Relaxed structures from a DFT study of Cl on Se's site in free-standing monolayer 1T-PtSe2

They can include metastable forms and reference structures, such as a clean host or a free molecule. Learned potentials proposed many of the starting structures, and made any amorphous part.

A slab (ClPt25Se49, charge +2, net moment 1 μB), relaxed in r2SCAN+rVV10:
75
Lattice="18.4222 0 0 -9.2111 15.9541 0 0 0 19" pbc="T T F"
Se 1.847 1.062 8.146
Se 5.527 1.059 8.136
Se 9.213 1.068 8.139
Se 7.356 4.259 8.135
Se 11.06 4.259 8.142
Se 5.508 7.442 8.138
Se 12.9 7.438 8.141
Se 9.204 7.454 8.134
Se -3.68 10.634 8.14
Se 3.668 10.643 8.145
Se 11.048 10.65 8.132
Se 7.363 10.656 8.136
Se -5.519 13.832 8.135
Se -1.839 13.827 8.146
Se 12.895 1.063 8.153
Se 16.57 1.065 8.158
Se 3.623 4.223 8.192
Se 14.789 4.224 8.203
Se -0.006 4.26 8.163
Se -1.838 7.442 8.157
Se 1.826 7.445 8.156
Se -0.006 10.638 8.158
Se 1.835 13.832 8.156
Se 5.514 13.84 8.151
Se 9.207 13.898 8.186
Pt 7.375 -0.001 9.467
Pt 11.05 0.003 9.48
Pt 14.73 0.001 9.491
Pt 1.85 3.191 9.489
Pt 5.523 3.19 9.462
Pt 9.209 3.196 9.465
Pt 12.896 3.195 9.476
Pt 16.567 3.196 9.499
Pt -0.003 6.382 9.498
Pt 3.679 6.372 9.475
Pt 7.364 6.386 9.466
Pt 11.048 6.388 9.467
Pt 14.735 6.375 9.478
Pt -1.845 9.568 9.484
Pt 1.839 9.57 9.486
Pt 5.522 9.576 9.467
Pt 9.207 9.582 9.464
Pt 12.893 9.573 9.464
Pt -7.37 12.771 9.46
Pt -3.68 12.758 9.467
Pt -0.001 12.761 9.485
Pt 3.68 12.763 9.482
Pt 7.371 12.775 9.47
Pt 9.212 15.948 9.485
Pt -5.517 15.95 9.469
Se 3.689 2.117 10.809
Se 7.366 2.134 10.784
Se 11.055 2.139 10.793
Se 14.734 2.125 10.825
Se -1.844 5.316 10.828
Se 1.841 5.31 10.824
Se 5.534 5.314 10.802
Se 9.209 5.323 10.792
Se 12.883 5.322 10.807
Se -3.697 8.497 10.794
Se -0.001 8.506 10.822
Se 3.696 8.493 10.796
Se 7.373 8.509 10.793
Se 11.047 8.511 10.792
Se -5.537 11.698 10.783
Se -1.846 11.692 10.811
Se 1.848 11.692 10.816
Se 5.544 11.698 10.793
Se 9.215 11.701 10.8
Se -7.36 14.894 10.806
Se -3.677 14.884 10.798
Se 0.001 14.891 10.809
Se 3.682 14.888 10.816
Se 7.371 14.897 10.818
Cl 0.005 2.119 10.868

A slab (ClPt25Se49, charge +1), relaxed in r2SCAN+rVV10:
75
Lattice="18.4222 0 0 -9.2111 15.9541 0 0 0 19" pbc="T T F"
Se 5.52 1.058 8.147
Se 9.211 1.058 8.142
Se 12.902 1.058 8.149
Se 7.356 4.249 8.137
Se 11.065 4.249 8.137
Se -1.835 7.444 8.147
Se 1.835 7.444 8.147
Se 5.518 7.437 8.136
Se 9.211 7.444 8.129
Se 12.905 7.437 8.135
Se -3.68 10.64 8.141
Se 3.681 10.64 8.142
Se 7.372 10.649 8.135
Se 11.051 10.649 8.134
Se -5.525 13.836 8.146
Se 5.525 13.836 8.148
Se 1.844 1.063 8.151
Se 16.576 1.064 8.154
Se 3.628 4.222 8.192
Se 14.794 4.223 8.195
Se -0.002 4.258 8.154
Se 0 10.637 8.153
Se -1.842 13.827 8.152
Se 1.842 13.827 8.154
Se 9.21 13.893 8.189
Pt 3.684 0 9.48
Pt 7.368 0.001 9.471
Pt 11.053 0.001 9.473
Pt 14.736 0 9.484
Pt 1.848 3.196 9.487
Pt 5.518 3.191 9.468
Pt 9.211 3.19 9.46
Pt 12.902 3.192 9.47
Pt 16.572 3.197 9.49
Pt -3.682 6.377 9.468
Pt 0 6.386 9.482
Pt 3.682 6.376 9.467
Pt 7.368 6.38 9.458
Pt 11.054 6.381 9.458
Pt -5.527 9.573 9.458
Pt -1.843 9.574 9.471
Pt 1.843 9.573 9.471
Pt 5.527 9.573 9.459
Pt 9.211 9.573 9.457
Pt -7.374 12.769 9.466
Pt -3.686 12.764 9.471
Pt 0 12.764 9.476
Pt 3.686 12.763 9.473
Pt 7.373 12.769 9.467
Pt 9.211 15.946 9.486
Se 3.68 2.125 10.814
Se 7.364 2.139 10.781
Se 11.057 2.139 10.783
Se 14.74 2.125 10.817
Se -1.839 5.32 10.815
Se 1.839 5.318 10.813
Se 5.532 5.321 10.795
Se 9.211 5.321 10.781
Se 12.89 5.322 10.796
Se -3.693 8.502 10.781
Se 0 8.513 10.802
Se 3.693 8.5 10.781
Se 7.373 8.507 10.78
Se 11.05 8.507 10.779
Se -5.539 11.698 10.78
Se -1.848 11.699 10.797
Se 1.847 11.698 10.798
Se 5.54 11.697 10.782
Se 9.211 11.693 10.794
Se -7.369 14.893 10.812
Se -3.685 14.891 10.801
Se -0.001 14.896 10.798
Se 3.683 14.89 10.803
Se 7.369 14.893 10.813
Cl -0.001 2.123 10.871

A slab (ClPt25Se49, net moment 1 μB), relaxed in r2SCAN+rVV10:
75
Lattice="18.4222 0 0 -9.2111 15.9541 0 0 0 19" pbc="T T F"
Se 14.61 4.328 7.983
Se 5.526 1.054 8.142
Se 9.212 1.06 8.104
Se 12.917 1.053 8.099
Se 7.347 4.259 8.105
Se 11.022 4.262 8.07
Se -1.823 7.432 8.099
Se 1.847 7.433 8.136
Se 5.506 7.437 8.13
Se 9.186 7.46 8.097
Se 12.874 7.469 8.07
Se -3.68 10.637 8.104
Se 0.013 10.629 8.118
Se 3.686 10.635 8.127
Se 7.366 10.659 8.131
Se 11.038 10.653 8.106
Se -5.518 13.833 8.142
Se -1.833 13.821 8.121
Se 1.855 13.819 8.118
Se 5.54 13.83 8.136
Se 1.873 1.046 8.187
Se 16.636 1.06 8.175
Se 0.032 4.208 8.174
Se 3.615 4.215 8.198
Se 9.21 13.907 8.198
Pt 11.065 0.002 9.426
Pt 9.204 3.192 9.42
Pt 12.885 3.205 9.384
Pt 16.529 3.22 9.376
Pt 7.361 6.383 9.439
Pt 11.042 6.389 9.399
Pt 14.72 6.384 9.384
Pt -5.531 9.578 9.42
Pt -1.839 9.562 9.426
Pt 9.206 9.578 9.439
Pt -3.672 12.754 9.447
Pt 0.01 12.757 9.442
Pt -1.828 15.948 9.447
Pt 14.751 0.01 9.452
Pt 1.872 3.164 9.534
Pt 5.528 3.185 9.459
Pt -0.001 6.365 9.452
Pt 3.677 6.369 9.471
Pt 1.845 9.566 9.451
Pt 5.525 9.574 9.451
Pt -7.363 12.765 9.46
Pt 3.692 12.765 9.451
Pt 7.377 12.777 9.471
Pt -9.173 15.942 9.534
Pt -5.5 15.939 9.497
Se 11.06 2.137 10.735
Se 14.732 2.171 10.718
Se -1.882 5.302 10.718
Se 9.214 5.32 10.74
Se 12.883 5.326 10.708
Se -3.69 8.498 10.735
Se 11.054 8.505 10.74
Se 3.737 2.105 10.838
Se 7.38 2.126 10.764
Se 1.828 5.315 10.815
Se 5.537 5.313 10.787
Se -0.008 8.503 10.765
Se 3.689 8.502 10.774
Se 7.373 8.507 10.768
Se -5.52 11.691 10.764
Se -1.833 11.684 10.76
Se 1.848 11.696 10.772
Se 5.535 11.7 10.774
Se 9.221 11.694 10.787
Se -7.323 14.856 10.839
Se -3.646 14.869 10.793
Se 0.018 14.891 10.76
Se 3.686 14.901 10.765
Se 7.364 14.905 10.816
Cl 0.287 1.962 11.017

A slab (ClPt25Se49, net moment 1 μB), relaxed in r2SCAN+rVV10:
75
Lattice="18.4222 0 0 -9.2111 15.9541 0 0 0 19" pbc="T T F"
Se 3.817 4.332 7.986
Se 5.511 1.057 8.1
Se 9.215 1.063 8.106
Se 12.901 1.057 8.142
Se 7.404 4.265 8.072
Se 11.08 4.263 8.107
Se -1.842 7.437 8.136
Se 1.828 7.436 8.1
Se 12.921 7.44 8.132
Se 5.553 7.472 8.072
Se 9.241 7.463 8.099
Se -3.681 10.639 8.129
Se -0.008 10.632 8.12
Se 3.685 10.64 8.106
Se 7.389 10.656 8.108
Se 11.061 10.662 8.132
Se -5.535 13.832 8.137
Se -1.85 13.823 8.12
Se 1.837 13.824 8.123
Se 5.523 13.835 8.142
Se 16.554 1.049 8.184
Se 1.791 1.063 8.173
Se -0.026 4.212 8.173
Se 14.812 4.219 8.197
Se 9.217 13.91 8.198
Pt 7.362 0.006 9.427
Pt 1.896 3.223 9.377
Pt 5.542 3.208 9.386
Pt 9.223 3.195 9.422
Pt 3.707 6.387 9.386
Pt 7.385 6.391 9.401
Pt 11.066 6.386 9.44
Pt 1.843 9.565 9.428
Pt 5.535 9.581 9.422
Pt 9.221 9.582 9.441
Pt -0.005 12.761 9.444
Pt 3.677 12.757 9.448
Pt 1.833 15.951 9.448
Pt 3.676 0.013 9.453
Pt 12.899 3.188 9.459
Pt 16.555 3.167 9.532
Pt -3.672 6.372 9.471
Pt 0.006 6.369 9.452
Pt -5.52 9.577 9.453
Pt -1.84 9.569 9.453
Pt -7.372 12.78 9.472
Pt -3.687 12.768 9.453
Pt 7.368 12.768 9.46
Pt 5.505 15.942 9.497
Pt 9.177 15.945 9.532
Se 7.367 2.14 10.737
Se 3.694 2.174 10.718
Se 1.886 5.304 10.718
Se 5.544 5.329 10.711
Se 9.213 5.323 10.742
Se 3.695 8.501 10.737
Se 7.374 8.508 10.742
Se 11.048 2.13 10.765
Se 14.691 2.109 10.837
Se -1.823 5.317 10.815
Se 12.89 5.316 10.787
Se -3.684 8.505 10.775
Se 0.013 8.506 10.767
Se 11.055 8.51 10.77
Se -5.53 11.703 10.776
Se -1.843 11.7 10.774
Se 1.838 11.687 10.762
Se 5.525 11.694 10.765
Se 9.206 11.697 10.788
Se -7.36 14.909 10.815
Se -3.681 14.904 10.767
Se -0.013 14.894 10.762
Se 3.652 14.872 10.794
Se 7.328 14.86 10.837
Cl -0.282 1.965 11.014

A slab (ClPt25Se49, charge +1), relaxed in HSE06:
75
Lattice="18.4601 0 0 -9.23 15.9869 0 0 0 19" pbc="T T F"
Se 9.23 7.461 8.146
Se 1.85 1.064 8.181
Se 5.533 1.058 8.176
Se 9.23 1.057 8.169
Se 12.927 1.059 8.176
Se 16.61 1.064 8.181
Se 3.632 4.229 8.218
Se 14.828 4.229 8.219
Se 0 4.268 8.181
Se 7.371 4.257 8.156
Se 11.088 4.257 8.157
Se -1.837 7.46 8.176
Se 1.836 7.46 8.176
Se 5.526 7.453 8.156
Se 12.934 7.453 8.156
Se -3.685 10.663 8.169
Se 0 10.66 8.186
Se 3.684 10.663 8.169
Se 7.384 10.672 8.156
Se 11.075 10.672 8.156
Se -5.534 13.864 8.176
Se -1.845 13.855 8.186
Se 1.844 13.855 8.186
Se 5.533 13.864 8.176
Se 9.23 13.924 8.216
Pt 3.694 -0.001 9.489
Pt 7.384 0.001 9.481
Pt 11.076 0.001 9.48
Pt 14.766 -0.001 9.489
Pt 1.851 3.201 9.499
Pt 5.532 3.198 9.471
Pt 9.23 3.197 9.459
Pt 12.927 3.199 9.471
Pt 16.609 3.201 9.5
Pt -3.69 6.39 9.471
Pt 0 6.398 9.49
Pt 3.69 6.39 9.471
Pt 7.383 6.395 9.453
Pt 11.076 6.395 9.453
Pt -5.538 9.593 9.459
Pt -1.847 9.592 9.48
Pt 1.846 9.593 9.48
Pt 5.538 9.593 9.459
Pt 9.23 9.593 9.453
Pt -7.388 12.794 9.47
Pt -3.693 12.789 9.48
Pt 0 12.79 9.489
Pt 3.692 12.789 9.48
Pt 7.387 12.794 9.47
Pt 9.23 15.98 9.497
Se 3.691 2.132 10.797
Se 7.381 2.147 10.763
Se 11.079 2.147 10.763
Se 14.768 2.131 10.797
Se -1.846 5.33 10.798
Se 1.846 5.33 10.797
Se 5.546 5.334 10.774
Se 9.23 5.335 10.755
Se 12.913 5.334 10.774
Se -3.704 8.517 10.763
Se 0 8.529 10.79
Se 3.703 8.517 10.763
Se 7.389 8.524 10.755
Se 11.071 8.524 10.755
Se -5.553 11.719 10.763
Se -1.852 11.721 10.786
Se 1.851 11.721 10.786
Se 5.552 11.719 10.762
Se 9.23 11.714 10.773
Se -7.385 14.921 10.796
Se -3.691 14.92 10.79
Se 0 14.928 10.786
Se 3.69 14.92 10.789
Se 7.384 14.921 10.796
Cl 0 2.13 10.854

A slab (ClPt25Se49, charge -1), relaxed in r2SCAN+rVV10:
75
Lattice="18.4222 0 0 -9.2111 15.9541 0 0 0 19" pbc="T T F"
Se 14.436 4.429 7.871
Se 9.211 1.063 8.146
Se 12.927 1.05 8.126
Se 10.995 4.269 8.092
Se -1.815 7.425 8.126
Se 9.173 7.467 8.147
Se 12.854 7.489 8.092
Se -3.683 10.637 8.146
Se 5.53 1.053 8.208
Se 16.669 1.064 8.247
Se 0.044 4.178 8.247
Se 7.342 4.265 8.156
Se 1.858 7.427 8.187
Se 5.503 7.437 8.192
Se 0.022 10.623 8.155
Se 3.692 10.632 8.179
Se 7.364 10.661 8.192
Se 11.031 10.654 8.156
Se -5.516 13.829 8.208
Se -1.826 13.818 8.161
Se 1.864 13.815 8.155
Se 5.551 13.823 8.187
Se 1.889 1.037 8.268
Se 3.614 4.21 8.267
Se 9.215 13.91 8.266
Pt 12.88 3.21 9.388
Pt 16.523 3.224 9.39
Pt 11.04 6.389 9.428
Pt 14.714 6.386 9.389
Pt 11.073 0.004 9.456
Pt 14.762 0.017 9.49
Pt 5.534 3.18 9.526
Pt 9.195 3.192 9.465
Pt -0.003 6.352 9.491
Pt 3.676 6.364 9.535
Pt 7.359 6.383 9.495
Pt -5.535 9.586 9.465
Pt -1.836 9.553 9.456
Pt 1.847 9.561 9.498
Pt 5.525 9.574 9.511
Pt 9.205 9.581 9.495
Pt -3.662 12.748 9.496
Pt -7.356 12.763 9.526
Pt 0.017 12.753 9.48
Pt 3.697 12.766 9.498
Pt 7.381 12.78 9.534
Pt -1.818 15.943 9.496
Pt 1.888 3.15 9.615
Pt -9.153 15.935 9.615
Pt -5.485 15.93 9.571
Se 14.733 2.199 10.712
Se -1.907 5.286 10.712
Se 12.888 5.322 10.707
Se 7.383 2.107 10.832
Se 11.066 2.135 10.767
Se 9.22 5.316 10.78
Se -3.685 8.494 10.768
Se -0.013 8.497 10.801
Se 3.686 8.502 10.831
Se 7.373 8.507 10.828
Se 11.06 8.503 10.78
Se -5.502 11.698 10.832
Se -1.822 11.675 10.798
Se 1.849 11.696 10.815
Se 5.533 11.702 10.831
Se 0.032 14.886 10.798
Se 3.688 14.908 10.8
Se 3.757 2.087 10.924
Se 1.82 5.311 10.873
Se 5.539 5.307 10.85
Se 9.227 11.695 10.85
Se -7.297 14.848 10.924
Se -3.623 14.855 10.853
Se 7.364 14.914 10.872
Cl 0.377 1.909 11.129

A slab (ClPt25Se49, charge -1, net moment 2 μB), relaxed in r2SCAN+rVV10:
75
Lattice="18.4222 0 0 -9.2111 15.9541 0 0 0 19" pbc="T T F"
Se 3.803 4.311 7.919
Se 14.63 4.312 7.918
Se 5.513 1.057 8.021
Se 9.218 1.068 8.002
Se 12.923 1.057 8.021
Se 0.006 4.203 8.047
Se 7.389 4.262 7.985
Se 11.046 4.261 7.985
Se -1.839 7.438 7.984
Se 1.851 7.438 7.985
Se 5.547 7.46 7.984
Se 9.217 7.459 7.992
Se 12.888 7.461 7.984
Se -3.685 10.642 8
Se 0.006 10.634 7.991
Se 3.698 10.641 7.999
Se 7.385 10.651 8.008
Se 11.05 10.651 8.008
Se -5.528 13.832 8.041
Se -1.841 13.826 8.004
Se 1.854 13.826 8.004
Se 5.541 13.832 8.041
Se 1.805 1.041 8.113
Se 16.63 1.042 8.115
Se 9.218 13.904 8.096
Pt 7.374 0.001 9.328
Pt 11.061 0.001 9.328
Pt 1.875 3.2 9.323
Pt 5.54 3.198 9.314
Pt 9.217 3.192 9.326
Pt 12.895 3.198 9.314
Pt 16.557 3.202 9.323
Pt 0.006 6.371 9.31
Pt 3.699 6.379 9.3
Pt 7.377 6.386 9.313
Pt 11.057 6.386 9.313
Pt 14.736 6.379 9.3
Pt -5.523 9.579 9.325
Pt -1.836 9.566 9.311
Pt 1.849 9.566 9.311
Pt 5.536 9.579 9.325
Pt 9.218 9.577 9.333
Pt -3.675 12.762 9.339
Pt 0.007 12.76 9.322
Pt 3.688 12.762 9.339
Pt 3.69 -0.001 9.38
Pt 14.745 -0.001 9.381
Pt -7.36 12.765 9.366
Pt 7.373 12.764 9.365
Pt 9.218 15.915 9.482
Se -1.847 5.313 10.619
Se 1.859 5.312 10.618
Se 5.537 5.322 10.631
Se 9.217 5.32 10.639
Se 12.897 5.323 10.632
Se -3.675 8.503 10.636
Se 0.006 8.507 10.632
Se 3.688 8.503 10.636
Se 7.373 8.508 10.647
Se 11.062 8.508 10.648
Se -1.829 11.69 10.647
Se 1.842 11.69 10.646
Se 0.007 14.889 10.646
Se 7.37 2.124 10.656
Se 11.065 2.124 10.656
Se 3.698 2.159 10.654
Se 14.736 2.159 10.655
Se -5.51 11.695 10.669
Se 5.523 11.694 10.669
Se 9.218 11.69 10.682
Se -7.32 14.858 10.745
Se -3.654 14.885 10.674
Se 3.668 14.884 10.674
Se 7.333 14.855 10.745
Cl 0.005 1.768 11.082

A slab (ClPt25Se49, charge -1, net moment 2 μB), relaxed in HSE06:
75
Lattice="18.4601 0 0 -9.23 15.9869 0 0 0 19" pbc="T T F"
Se 3.816 4.325 7.899
Se 14.644 4.325 7.899
Se 5.515 1.058 8.009
Se 9.23 1.07 7.985
Se 12.945 1.058 8.009
Se 0 4.21 8.043
Se 7.401 4.269 7.971
Se 11.059 4.269 7.971
Se -1.85 7.453 7.966
Se 1.85 7.453 7.966
Se 5.556 7.478 7.966
Se 9.23 7.475 7.975
Se 12.904 7.478 7.966
Se -3.7 10.663 7.981
Se 0 10.656 7.97
Se 3.7 10.663 7.981
Se 7.394 10.673 7.993
Se 11.065 10.672 7.993
Se -5.547 13.861 8.029
Se -1.852 13.854 7.986
Se 1.852 13.854 7.987
Se 5.547 13.861 8.029
Se 1.794 1.036 8.123
Se 16.666 1.036 8.123
Se 9.23 13.932 8.088
Pt 7.383 -0.001 9.29
Pt 11.077 -0.001 9.29
Pt 1.875 3.207 9.296
Pt 5.55 3.205 9.277
Pt 9.23 3.198 9.289
Pt 12.91 3.205 9.277
Pt 16.585 3.207 9.296
Pt 0 6.385 9.273
Pt 3.705 6.397 9.259
Pt 7.388 6.4 9.274
Pt 11.072 6.4 9.274
Pt 14.755 6.397 9.259
Pt -5.541 9.597 9.286
Pt -1.846 9.586 9.27
Pt 1.846 9.586 9.27
Pt 5.54 9.597 9.286
Pt 9.23 9.596 9.296
Pt -7.381 12.789 9.332
Pt -3.689 12.787 9.301
Pt 0 12.786 9.28
Pt 3.689 12.787 9.301
Pt 7.38 12.789 9.332
Pt -5.538 15.984 9.353
Pt 5.538 15.984 9.353
Pt 9.23 15.939 9.48
Se 7.383 2.126 10.598
Se 11.077 2.126 10.598
Se 3.708 2.164 10.599
Se 14.752 2.164 10.599
Se -1.862 5.331 10.556
Se 1.862 5.331 10.556
Se 5.544 5.335 10.571
Se 9.23 5.331 10.582
Se 12.915 5.335 10.571
Se -3.688 8.524 10.575
Se 0 8.529 10.57
Se 3.688 8.524 10.576
Se 7.382 8.525 10.588
Se 11.078 8.525 10.588
Se -5.527 11.715 10.608
Se -1.838 11.713 10.584
Se 1.838 11.713 10.584
Se 5.527 11.715 10.608
Se 9.23 11.71 10.626
Se -3.663 14.911 10.617
Se 0 14.917 10.584
Se 3.663 14.911 10.618
Se -7.333 14.873 10.698
Se 7.333 14.874 10.698
Cl 0 1.711 11.101

A slab (ClPt25Se49, charge -1), relaxed in HSE06:
75
Lattice="18.4601 0 0 -9.23 15.9869 0 0 0 19" pbc="T T F"
Se 3.811 4.322 7.887
Se 14.646 4.325 7.881
Se -1.849 7.453 7.948
Se 1.85 7.453 7.95
Se 5.556 7.476 7.95
Se 12.903 7.478 7.947
Se 5.512 1.057 7.998
Se 9.23 1.069 7.97
Se 12.948 1.056 7.995
Se 0.001 4.208 8.028
Se 7.401 4.267 7.956
Se 11.057 4.267 7.954
Se 9.229 7.474 7.958
Se -3.701 10.663 7.964
Se 0 10.656 7.954
Se 3.701 10.663 7.965
Se 7.395 10.672 7.977
Se 11.065 10.672 7.976
Se -5.547 13.861 8.017
Se -1.852 13.854 7.972
Se 1.853 13.854 7.971
Se 5.548 13.861 8.016
Se 1.791 1.035 8.119
Se 16.671 1.035 8.117
Se 9.23 13.932 8.077
Pt 3.705 6.397 9.243
Pt 14.755 6.397 9.239
Pt 7.383 -0.001 9.276
Pt 11.078 -0.001 9.275
Pt 1.877 3.21 9.282
Pt 5.547 3.204 9.264
Pt 9.23 3.196 9.275
Pt 12.912 3.205 9.26
Pt 16.582 3.211 9.278
Pt 0 6.385 9.256
Pt 7.388 6.398 9.258
Pt 11.072 6.399 9.257
Pt -5.541 9.596 9.268
Pt -1.846 9.586 9.252
Pt 1.846 9.586 9.253
Pt 5.54 9.596 9.27
Pt 9.23 9.595 9.279
Pt -7.38 12.787 9.319
Pt -3.688 12.786 9.286
Pt 0 12.786 9.265
Pt 3.689 12.786 9.286
Pt 7.38 12.787 9.319
Pt -5.539 15.983 9.344
Pt 5.54 15.983 9.342
Pt 9.231 15.935 9.477
Se -1.863 5.333 10.54
Se 1.861 5.333 10.543
Se 7.383 2.126 10.583
Se 11.078 2.126 10.581
Se 3.707 2.164 10.589
Se 14.753 2.165 10.585
Se 5.544 5.336 10.556
Se 9.23 5.331 10.565
Se 12.916 5.336 10.553
Se -3.688 8.523 10.557
Se 0 8.529 10.552
Se 3.688 8.524 10.559
Se 7.382 8.523 10.572
Se 11.079 8.523 10.57
Se -5.526 11.712 10.593
Se -1.837 11.712 10.568
Se 1.837 11.712 10.568
Se 5.526 11.713 10.593
Se 9.23 11.708 10.612
Se -3.662 14.909 10.605
Se 0.001 14.917 10.569
Se 3.663 14.91 10.603
Se -7.331 14.867 10.69
Se 7.332 14.869 10.689
Cl 0.003 1.682 11.119

A slab (ClPt25Se49, charge -2, net moment 1 μB), relaxed in r2SCAN+rVV10:
75
Lattice="18.4222 0 0 -9.2111 15.9541 0 0 0 19" pbc="T T F"
Se 14.374 4.452 7.716
Se 9.212 1.07 8.014
Se 12.936 1.053 8.015
Se 3.796 4.298 7.956
Se 7.375 4.255 8.011
Se 11.019 4.259 7.971
Se -1.841 7.435 7.954
Se 1.861 7.435 7.987
Se 5.538 7.455 8.008
Se 9.193 7.461 7.999
Se 12.862 7.47 7.953
Se -3.696 10.643 7.996
Se 0.013 10.633 7.982
Se 3.702 10.64 8.012
Se 11.034 10.65 8.015
Se 7.378 10.654 8.033
Se -1.839 13.825 8.008
Se 1.861 13.822 8.005
Se 5.505 1.053 8.061
Se 0.02 4.18 8.062
Se -5.529 13.83 8.076
Se 5.551 13.827 8.066
Se 9.217 13.908 8.142
Se 1.805 1.022 8.186
Se 16.68 1.037 8.18
Pt 14.715 6.385 9.244
Pt 11.068 0.002 9.324
Pt -1.832 3.191 9.316
Pt 9.205 3.187 9.343
Pt 12.883 3.208 9.275
Pt -0.004 6.363 9.293
Pt 3.689 6.372 9.324
Pt 7.368 6.382 9.334
Pt 11.048 6.384 9.295
Pt -5.532 9.582 9.323
Pt -1.839 9.559 9.291
Pt 1.846 9.563 9.314
Pt 5.53 9.576 9.347
Pt 9.21 9.573 9.348
Pt 0.01 12.757 9.321
Pt -1.832 15.949 9.346
Pt 14.757 0.008 9.394
Pt 1.87 3.189 9.369
Pt 5.535 3.188 9.355
Pt -7.353 12.751 9.396
Pt -3.67 12.753 9.351
Pt 3.689 12.762 9.352
Pt 7.372 12.764 9.402
Pt -5.514 15.941 9.434
Pt 9.241 15.895 9.571
Se -1.881 5.296 10.546
Se 14.752 2.204 10.6
Se 1.834 5.316 10.632
Se 9.22 5.317 10.644
Se 12.897 5.326 10.587
Se -3.67 8.493 10.621
Se -0.006 8.502 10.618
Se 11.066 8.5 10.64
Se -1.822 11.676 10.642
Se 0.017 14.883 10.648
Se 3.697 2.149 10.708
Se 7.357 2.1 10.7
Se 11.075 2.12 10.659
Se 5.53 5.319 10.663
Se 3.676 8.5 10.652
Se 7.368 8.504 10.669
Se -5.495 11.699 10.701
Se 1.838 11.686 10.651
Se 5.514 11.691 10.693
Se 9.222 11.679 10.709
Se -3.633 14.866 10.705
Se 3.666 14.891 10.678
Se -7.289 14.816 10.807
Se 7.321 14.853 10.787
Cl 0.162 1.626 11.284

A slab (ClPt25Se49, charge +1), relaxed in HSE06:
75
Lattice="18.4601 0 0 -9.23 15.9869 0 0 0 19" pbc="T T F"
Se 9.236 7.457 8.147
Se 1.857 1.06 8.181
Se 5.539 1.054 8.179
Se 9.236 1.053 8.172
Se 12.933 1.054 8.178
Se 16.615 1.06 8.181
Se 3.639 4.225 8.218
Se 14.834 4.225 8.218
Se 0.006 4.265 8.181
Se 7.377 4.253 8.158
Se 11.094 4.253 8.157
Se -1.83 7.457 8.178
Se 1.843 7.457 8.179
Se 5.532 7.45 8.158
Se 12.94 7.45 8.157
Se -3.678 10.659 8.172
Se 0.006 10.657 8.189
Se 3.69 10.659 8.172
Se 7.39 10.669 8.158
Se 11.082 10.669 8.158
Se -5.528 13.86 8.179
Se -1.838 13.851 8.19
Se 1.85 13.851 8.189
Se 5.539 13.86 8.178
Se 9.236 13.921 8.218
Pt -1.846 3.197 9.499
Pt 1.857 3.197 9.499
Pt 5.538 3.195 9.472
Pt 9.236 3.194 9.461
Pt 12.934 3.195 9.471
Pt -3.684 6.386 9.471
Pt 0.006 6.394 9.491
Pt 3.696 6.386 9.472
Pt 7.389 6.391 9.455
Pt 11.082 6.391 9.454
Pt -5.532 9.589 9.461
Pt -1.841 9.589 9.483
Pt 1.853 9.589 9.483
Pt 5.544 9.589 9.461
Pt 9.236 9.589 9.455
Pt -7.382 12.791 9.472
Pt -3.686 12.786 9.484
Pt 0.006 12.786 9.493
Pt 3.698 12.786 9.483
Pt 7.394 12.791 9.472
Pt -9.224 15.977 9.499
Pt -5.53 15.982 9.492
Pt -1.84 15.984 9.484
Pt 1.852 15.984 9.483
Pt 5.541 15.982 9.491
Se 3.697 2.129 10.798
Se 7.387 2.144 10.765
Se 11.085 2.144 10.764
Se 14.774 2.128 10.797
Se -1.84 5.325 10.798
Se 1.852 5.325 10.798
Se 5.552 5.331 10.775
Se 9.236 5.332 10.756
Se 12.919 5.331 10.774
Se -3.698 8.512 10.764
Se 0.006 8.525 10.792
Se 3.71 8.513 10.765
Se 7.395 8.52 10.756
Se 11.077 8.52 10.756
Se -5.547 11.715 10.765
Se -1.846 11.717 10.79
Se 1.858 11.717 10.79
Se 5.559 11.716 10.765
Se 9.236 11.711 10.775
Se -7.379 14.918 10.798
Se -3.685 14.917 10.793
Se 0.006 14.925 10.79
Se 3.697 14.917 10.792
Se 7.39 14.918 10.797
Cl 0.006 2.128 10.853

A slab (ClPt25Se49, net moment 1 μB), relaxed in HSE06:
75
Lattice="18.4601 0 0 -9.23 15.9869 0 0 0 19" pbc="T T F"
Se 14.62 4.341 7.989
Se 9.227 1.058 8.12
Se 12.938 1.052 8.116
Se 7.355 4.265 8.121
Se 11.034 4.269 8.083
Se -1.831 7.444 8.114
Se 5.51 7.45 8.149
Se 9.196 7.474 8.111
Se 12.89 7.484 8.082
Se 0.01 10.647 8.136
Se -3.692 10.656 8.119
Se 3.689 10.654 8.147
Se 7.374 10.678 8.15
Se 11.055 10.672 8.121
Se -1.84 13.846 8.138
Se 1.855 13.844 8.137
Se 1.875 1.042 8.207
Se 5.533 1.051 8.158
Se 16.672 1.052 8.199
Se 0.034 4.211 8.197
Se 3.614 4.218 8.216
Se 1.846 7.444 8.155
Se -5.533 13.857 8.158
Se 5.547 13.854 8.157
Se 9.224 13.934 8.218
Pt 11.082 -0.001 9.421
Pt 9.217 3.195 9.413
Pt 12.898 3.211 9.374
Pt 16.556 3.225 9.368
Pt -0.007 6.375 9.448
Pt 7.37 6.393 9.433
Pt 11.056 6.4 9.39
Pt 14.739 6.399 9.373
Pt -1.847 9.578 9.42
Pt 1.844 9.582 9.448
Pt 5.531 9.59 9.448
Pt 9.219 9.595 9.433
Pt 12.912 9.595 9.412
Pt -3.683 12.776 9.441
Pt 0.006 12.78 9.438
Pt 3.695 12.788 9.449
Pt -1.835 15.977 9.441
Pt 14.777 0.007 9.45
Pt 1.873 3.161 9.542
Pt 5.535 3.187 9.453
Pt 3.678 6.378 9.468
Pt -7.382 12.787 9.454
Pt 7.386 12.8 9.47
Pt -9.19 15.971 9.543
Pt -5.512 15.965 9.494
Se 7.389 2.128 10.735
Se 11.074 2.138 10.707
Se 14.751 2.177 10.685
Se -1.898 5.313 10.684
Se 9.227 5.328 10.711
Se 12.901 5.336 10.677
Se -3.704 8.515 10.706
Se -0.014 8.517 10.739
Se 3.691 8.515 10.749
Se 7.383 8.52 10.742
Se 11.071 8.52 10.711
Se -5.537 11.711 10.735
Se -1.841 11.704 10.733
Se 1.846 11.717 10.747
Se 0.014 14.917 10.734
Se 3.687 14.928 10.74
Se 3.747 2.104 10.813
Se 1.827 5.322 10.791
Se 5.544 5.319 10.76
Se 5.542 11.72 10.75
Se 9.237 11.713 10.761
Se -7.337 14.877 10.813
Se -3.656 14.894 10.768
Se 7.375 14.931 10.793
Cl 0.312 1.944 11.011
